Relaxed point defects in BiNa3O3 (I-43m)

Each is one defect in a periodic cell, named by the atoms that it adds and removes. Nearby atoms may have rearranged, and its site needn't be the most stable one. Unless it was free, the lattice is the bulk crystal's, which may come from another functional.

F in place of one O atom (Bi16FNa48O47, charge +1), loosely relaxed in r2SCAN:
112
Lattice="-9.6058 -9.6058 0 -9.6058 0 -9.6058 0 -9.6058 -9.6058" pbc="T T T"
Na -15.554 -15.552 -18.291
Na -13.226 -13.225 -18.282
Bi -17.846 -17.848 -17.935
Bi -10.964 -10.965 -17.873
Bi -13.04 -15.772 -15.784
Bi -15.776 -13.039 -15.788
O -10.767 -10.766 -15.802
F -8.347 -8.348 -15.684
Na -15.497 -18.291 -15.56
Na -18.292 -15.494 -15.564
Na -10.535 -13.228 -15.595
Na -13.228 -10.535 -15.596
Na -8.436 -10.883 -15.305
Na -10.885 -8.436 -15.307
Na -10.789 -10.787 -13.462
Na -8.438 -8.435 -13.355
Na -13.218 -18.281 -13.23
Na -10.539 -15.583 -13.242
Na -18.278 -13.213 -13.23
O -10.962 -13.162 -13.186
Na -8.661 -13.233 -13.224
O -13.166 -10.969 -13.193
Na -5.984 -10.556 -13.221
Na -15.584 -10.542 -13.242
Na -13.239 -8.666 -13.226
O -6.056 -8.243 -13.209
O -8.241 -6.054 -13.214
Na -10.555 -5.983 -13.222
Bi -15.773 -15.774 -13.063
Bi -13.033 -13.039 -13.055
O -8.375 -10.828 -13.035
O -10.836 -8.372 -13.04
Bi -10.966 -17.83 -10.983
O -13.171 -13.175 -10.987
Bi -17.83 -10.965 -10.979
Bi -8.238 -10.969 -10.964
Bi -10.974 -8.239 -10.968
O -6.041 -6.039 -10.997
O -10.821 -15.764 -10.834
Na -8.433 -15.315 -10.842
Na -10.79 -13.455 -10.797
O -8.368 -13.037 -10.841
O -15.763 -10.825 -10.838
Na -13.455 -10.792 -10.8
O -6.171 -10.837 -10.846
Na -3.868 -10.791 -10.795
Na -15.318 -8.433 -10.84
O -13.043 -8.367 -10.845
Na -5.734 -8.421 -10.794
O -3.423 -8.368 -10.848
O -10.836 -6.173 -10.844
Na -8.422 -5.734 -10.797
Na -10.79 -3.869 -10.793
O -8.369 -3.422 -10.847
Na -13.228 -15.582 -10.557
Na -15.583 -13.227 -10.559
Na -5.981 -13.22 -10.559
Na -13.221 -5.98 -10.558
Na -13.23 -13.227 -8.682
Na -5.99 -5.988 -8.681
O -8.365 -15.823 -8.355
Na -10.826 -15.329 -8.443
Na -8.431 -13.45 -8.439
O -10.844 -13.044 -8.371
Na -15.329 -10.822 -8.442
O -13.045 -10.841 -8.372
Na -5.739 -10.783 -8.43
O -3.427 -10.838 -8.362
Na -13.451 -8.427 -8.438
O -6.167 -8.369 -8.38
Na -3.875 -8.42 -8.424
O -8.374 -6.172 -8.389
Na -10.785 -5.741 -8.431
Na -8.424 -3.876 -8.428
O -10.841 -3.428 -8.361
O -6.049 -13.179 -8.252
O -15.82 -8.364 -8.348
Bi -8.236 -8.24 -8.252
O -6.043 -3.568 -8.25
Bi -10.973 -10.973 -8.248
O -13.182 -6.043 -8.248
O -3.572 -6.035 -8.246
O -10.838 -10.837 -6.181
O -8.374 -8.376 -6.184
Bi -3.424 -6.16 -6.18
Bi -6.164 -3.424 -6.184
O -8.243 -13.171 -6.056
O -13.176 -8.239 -6.051
O -1.339 -6.095 -6.075
O -6.09 -1.341 -6.067
Na -10.557 -13.209 -5.989
O -6.034 -10.977 -6.043
Na -13.211 -10.556 -5.99
Na -5.993 -8.67 -5.995
O -3.591 -8.224 -6.03
O -10.976 -6.036 -6.047
Na -8.671 -5.994 -5.998
O -8.228 -3.589 -6.037
Na -8.425 -10.782 -5.752
Na -10.784 -8.424 -5.755
Na -10.788 -10.787 -3.876
Na -8.425 -8.423 -3.883
O -6.043 -8.242 -3.575
O -8.239 -6.04 -3.577
O -1.365 -3.571 -3.578
O -3.577 -1.371 -3.586
O -8.37 -10.833 -3.434
O -10.84 -8.367 -3.439
Bi -6.173 -6.176 -3.442
Bi -3.434 -3.438 -3.44
O -6.059 -6.058 -1.365
O -3.569 -3.572 -1.372

F in place of one O atom (Bi16FNa48O47, charge -1), loosely relaxed in r2SCAN:
112
Lattice="-9.6058 -9.6058 0 -9.6058 0 -9.6058 0 -9.6058 -9.6058" pbc="T T T"
Bi -17.821 -17.817 -18.547
Na -15.614 -15.611 -18.301
Na -13.235 -13.234 -18.263
Bi -10.994 -10.997 -17.867
Bi -13.056 -15.778 -15.778
Bi -15.78 -13.056 -15.782
O -10.844 -10.845 -15.787
Na -15.739 -18.253 -15.687
Na -18.254 -15.739 -15.688
Na -10.546 -13.223 -15.591
Na -13.222 -10.546 -15.593
Na -8.442 -10.721 -15.399
Na -10.721 -8.443 -15.402
F -8.416 -8.417 -15.384
Na -10.778 -10.778 -13.487
Na -8.433 -8.431 -13.256
Na -13.235 -18.268 -13.221
Na -10.533 -15.598 -13.22
Na -18.263 -13.233 -13.219
O -10.963 -13.165 -13.165
Na -8.663 -13.211 -13.24
O -13.168 -10.972 -13.173
Na -15.598 -10.535 -13.22
Na -5.993 -10.523 -13.239
Na -13.214 -8.669 -13.242
O -6.04 -8.231 -13.157
Na -10.521 -5.992 -13.238
O -8.23 -6.036 -13.157
Bi -15.771 -15.772 -13.03
Bi -13.032 -13.039 -13.035
O -8.376 -10.841 -13.026
O -10.847 -8.375 -13.03
Bi -10.963 -17.839 -10.961
O -13.169 -13.173 -10.968
Bi -17.838 -10.963 -10.961
Bi -8.245 -10.988 -10.96
Bi -10.992 -8.248 -10.963
O -6.036 -6.036 -10.961
O -10.87 -15.765 -10.859
O -15.764 -10.874 -10.863
O -13.054 -8.366 -10.85
Na -8.395 -15.37 -10.845
Na -10.78 -13.487 -10.775
O -8.367 -13.05 -10.846
Na -13.487 -10.783 -10.778
O -6.175 -10.835 -10.838
Na -3.862 -10.77 -10.776
Na -15.372 -8.395 -10.845
Na -5.73 -8.422 -10.771
O -3.457 -8.368 -10.847
O -10.833 -6.178 -10.834
Na -8.422 -5.731 -10.773
Na -10.768 -3.865 -10.773
O -8.369 -3.456 -10.843
Na -13.221 -15.602 -10.535
Na -15.602 -13.222 -10.537
Na -5.969 -13.215 -10.548
Na -13.216 -5.969 -10.545
Na -13.237 -13.234 -8.663
Na -5.981 -5.979 -8.656
O -8.379 -15.756 -8.41
Na -10.757 -15.391 -8.427
Na -8.43 -13.495 -8.439
O -10.855 -13.055 -8.359
O -13.057 -10.852 -8.36
Na -15.393 -10.754 -8.428
Na -5.75 -10.789 -8.415
O -15.759 -8.374 -8.405
Na -13.498 -8.426 -8.437
O -6.166 -8.365 -8.35
Na -3.846 -8.435 -8.427
O -8.369 -6.172 -8.359
Na -10.79 -5.753 -8.415
Na -8.438 -3.848 -8.429
O -3.481 -10.855 -8.344
O -10.858 -3.484 -8.343
O -6.048 -13.172 -8.245
Bi -10.985 -10.984 -8.233
Bi -8.239 -8.244 -8.216
O -13.176 -6.043 -8.241
O -3.567 -6.036 -8.229
O -6.042 -3.564 -8.234
O -10.849 -10.847 -6.163
Bi -3.414 -6.177 -6.161
Bi -6.179 -3.414 -6.165
O -8.37 -8.372 -6.146
Na -10.523 -13.256 -5.978
O -8.239 -13.186 -6.047
O -6.045 -10.984 -6.026
Na -13.257 -10.523 -5.979
Na -5.973 -8.679 -5.976
O -13.19 -8.236 -6.043
O -3.547 -8.245 -6.043
O -10.983 -6.05 -6.03
O -1.346 -6.056 -6.03
Na -8.679 -5.975 -5.98
O -8.247 -3.546 -6.047
O -6.054 -1.347 -6.028
Na -8.428 -10.789 -5.719
Na -10.79 -8.429 -5.719
Na -10.785 -10.784 -3.852
Na -8.412 -8.412 -3.782
O -5.997 -8.22 -3.614
O -8.218 -5.995 -3.616
O -1.362 -3.573 -3.565
O -3.576 -1.37 -3.574
Bi -6.148 -6.149 -3.493
O -8.374 -10.849 -3.43
O -10.851 -8.374 -3.431
Bi -3.432 -3.438 -3.421
O -5.948 -5.947 -1.436
O -3.535 -3.539 -1.349

F in place of one O atom (Bi16FNa48O47, atomic moments summing to 0.7 μB), loosely relaxed in r2SCAN:
112
Lattice="-9.6058 -9.6058 0 -9.6058 0 -9.6058 0 -9.6058 -9.6058" pbc="T T T"
Bi -17.825 -17.824 -18.298
Na -15.569 -15.567 -18.284
Na -13.225 -13.224 -18.283
Bi -10.971 -10.973 -17.846
Bi -13.049 -15.775 -15.781
Bi -15.777 -13.049 -15.785
O -10.824 -10.822 -15.776
Na -15.656 -18.258 -15.618
Na -18.258 -15.655 -15.619
Na -10.544 -13.225 -15.591
Na -13.225 -10.542 -15.592
F -8.405 -8.403 -15.504
Na -8.437 -10.77 -15.343
Na -10.772 -8.435 -15.344
Na -10.791 -10.79 -13.47
Na -8.437 -8.435 -13.32
Na -13.24 -18.277 -13.238
Na -10.54 -15.592 -13.233
Na -18.272 -13.239 -13.237
O -10.969 -13.172 -13.171
Na -8.669 -13.223 -13.235
O -13.175 -10.977 -13.177
Na -15.593 -10.543 -13.233
Na -5.989 -10.536 -13.227
Na -13.227 -8.673 -13.236
O -6.048 -8.236 -13.181
Na -10.535 -5.988 -13.227
O -8.234 -6.046 -13.182
Bi -15.771 -15.773 -13.045
Bi -13.04 -13.046 -13.045
O -8.378 -10.84 -13.029
O -10.847 -8.377 -13.033
Bi -10.989 -17.859 -10.978
O -13.176 -13.179 -10.975
Bi -17.858 -10.991 -10.976
Bi -8.241 -10.981 -10.962
Bi -10.985 -8.243 -10.965
O -6.038 -6.038 -10.975
O -3.455 -8.368 -10.855
O -8.368 -3.457 -10.854
O -10.84 -15.789 -10.841
Na -8.417 -15.344 -10.839
Na -10.789 -13.487 -10.787
O -8.37 -13.048 -10.844
O -15.787 -10.845 -10.845
Na -13.486 -10.791 -10.79
O -6.175 -10.839 -10.839
Na -3.87 -10.784 -10.789
Na -15.347 -8.417 -10.839
O -13.052 -8.369 -10.848
Na -5.742 -8.424 -10.785
O -10.838 -6.178 -10.837
Na -8.424 -5.745 -10.787
Na -10.782 -3.872 -10.786
Na -5.978 -13.221 -10.556
Na -13.222 -5.978 -10.554
Na -13.225 -15.595 -10.54
Na -15.595 -13.227 -10.543
Na -13.236 -13.234 -8.67
Na -5.985 -5.984 -8.668
O -8.363 -15.778 -8.371
Na -10.786 -15.364 -8.427
Na -8.429 -13.481 -8.436
O -10.85 -13.055 -8.37
Na -15.365 -10.785 -8.428
O -13.056 -10.847 -8.371
Na -5.737 -10.786 -8.424
O -3.438 -10.843 -8.364
O -15.779 -8.359 -8.366
Na -13.482 -8.426 -8.434
O -6.167 -8.369 -8.366
Na -3.862 -8.426 -8.429
O -8.373 -6.175 -8.375
Na -10.788 -5.74 -8.424
Na -8.43 -3.869 -8.432
O -10.846 -3.441 -8.363
O -6.043 -13.171 -8.249
Bi -10.987 -10.986 -8.244
Bi -8.235 -8.242 -8.235
O -13.173 -6.037 -8.246
O -3.566 -6.038 -8.234
O -6.045 -3.565 -8.238
O -10.847 -10.845 -6.177
O -8.375 -8.378 -6.168
Bi -3.416 -6.174 -6.168
Bi -6.178 -3.416 -6.172
O -8.239 -13.191 -6.051
Na -10.535 -13.242 -5.986
O -6.039 -10.981 -6.038
Na -13.244 -10.535 -5.987
Na -5.984 -8.675 -5.988
O -13.195 -8.236 -6.047
O -3.559 -8.241 -6.04
O -1.343 -6.067 -6.044
O -10.979 -6.042 -6.041
Na -8.675 -5.986 -5.991
O -8.246 -3.557 -6.045
O -6.066 -1.344 -6.041
Na -8.426 -10.793 -5.744
Na -10.794 -8.426 -5.746
Na -10.79 -10.789 -3.876
Na -8.424 -8.423 -3.847
O -6.03 -8.234 -3.593
O -8.232 -6.027 -3.594
O -1.363 -3.571 -3.571
O -3.576 -1.37 -3.578
Bi -6.161 -6.163 -3.459
O -8.371 -10.849 -3.444
O -10.852 -8.37 -3.446
Bi -3.432 -3.437 -3.44
O -6.012 -6.01 -1.391
O -3.559 -3.562 -1.37

F in place of one O atom (Bi8FNa24O23, atomic moments summing to 0.7 μB), loosely relaxed in HSE06:
56
Lattice="0 0 -9.6058 0 9.6058 0 9.6058 0 0" pbc="T T T"
Bi 1.383 1.383 -8.701
Na 3.629 3.63 -8.671
Na 5.977 5.979 -8.667
O 3.409 1.229 -8.363
Na 5.732 1.172 -8.429
O 1.228 3.41 -8.363
Na 8.415 3.855 -8.425
Na 1.172 5.732 -8.43
O 8.359 6.172 -8.354
Na 3.853 8.416 -8.425
O 6.171 8.361 -8.355
O 6.026 3.562 -8.219
O 3.561 6.027 -8.219
Bi 8.231 8.232 -8.235
Bi 6.174 3.427 -6.165
Bi 3.428 6.175 -6.165
O 8.382 8.383 -6.181
Na 3.547 0.935 -6.015
O 6.016 1.377 -6.045
Na 0.934 3.548 -6.015
O 8.234 3.527 -6.046
O 1.377 6.016 -6.045
Na 8.674 5.966 -5.985
O 3.526 8.235 -6.047
Na 5.966 8.674 -5.985
F 1.191 1.191 -5.894
Na 8.428 1.16 -5.736
Na 1.159 8.428 -5.736
Na 8.408 8.409 -3.863
Na 1.171 1.172 -3.68
Na 5.972 0.926 -3.632
O 3.567 1.388 -3.596
O 1.388 3.569 -3.598
Na 8.667 3.609 -3.627
Na 0.926 5.972 -3.633
O 8.207 6.019 -3.582
O 6.019 8.208 -3.581
Na 3.608 8.668 -3.627
Bi 3.444 3.445 -3.46
O 8.356 1.221 -3.411
Bi 6.154 6.155 -3.438
O 1.221 8.356 -3.412
Bi 8.205 1.356 -1.361
O 3.585 3.586 -1.403
O 6.043 6.044 -1.381
Bi 1.354 8.205 -1.361
Na 3.857 1.18 -1.228
O 6.15 1.229 -1.241
O 8.354 3.41 -1.236
Na 1.179 3.858 -1.229
Na 8.416 5.727 -1.181
O 1.229 6.151 -1.242
O 3.409 8.356 -1.235
Na 5.726 8.417 -1.181
Na 5.977 3.619 -0.937
Na 3.618 5.978 -0.937

F in place of one O atom (Bi8FNa24O23, charge -1), loosely relaxed in HSE06:
56
Lattice="0 0 -9.6058 0 9.6058 0 9.6058 0 0" pbc="T T T"
Bi 1.374 1.375 -8.944
Na 3.591 3.592 -8.683
Na 5.964 5.964 -8.655
O 3.421 1.22 -8.394
Na 5.714 1.161 -8.431
O 1.219 3.422 -8.394
Na 8.448 3.813 -8.419
Na 1.16 5.714 -8.432
Na 3.812 8.449 -8.42
O 8.339 6.13 -8.332
O 6.129 8.341 -8.334
O 6.028 3.556 -8.216
O 3.555 6.028 -8.215
Bi 8.201 8.202 -8.242
Bi 6.178 3.418 -6.165
Bi 3.417 6.178 -6.164
O 8.357 8.358 -6.181
Na 3.453 0.946 -6.073
Na 0.946 3.456 -6.073
O 6.031 1.373 -6.046
O 8.235 3.529 -6.024
O 1.372 6.031 -6.046
Na 8.685 5.951 -5.985
O 3.527 8.236 -6.025
Na 5.95 8.687 -5.985
Na 8.484 1.151 -5.763
Na 1.149 8.484 -5.762
F 1.175 1.176 -5.723
Na 8.42 8.421 -3.863
Na 5.984 0.932 -3.623
O 3.606 1.41 -3.608
O 1.41 3.608 -3.609
Na 8.69 3.595 -3.629
Na 0.932 5.985 -3.623
O 8.212 6.022 -3.577
O 6.022 8.212 -3.576
Na 3.595 8.691 -3.629
Na 1.186 1.187 -3.55
Bi 3.467 3.467 -3.49
O 8.348 1.215 -3.392
Bi 6.164 6.164 -3.418
O 1.215 8.349 -3.393
O 3.655 3.657 -1.441
O 6.066 6.067 -1.365
Bi 8.217 1.364 -1.334
O 8.33 3.424 -1.255
Bi 1.362 8.218 -1.334
O 3.423 8.332 -1.254
Na 3.842 1.208 -1.227
O 6.143 1.228 -1.24
Na 1.207 3.844 -1.227
Na 8.434 5.717 -1.162
O 1.227 6.145 -1.24
Na 5.717 8.434 -1.162
Na 5.985 3.617 -0.932
Na 3.615 5.987 -0.931
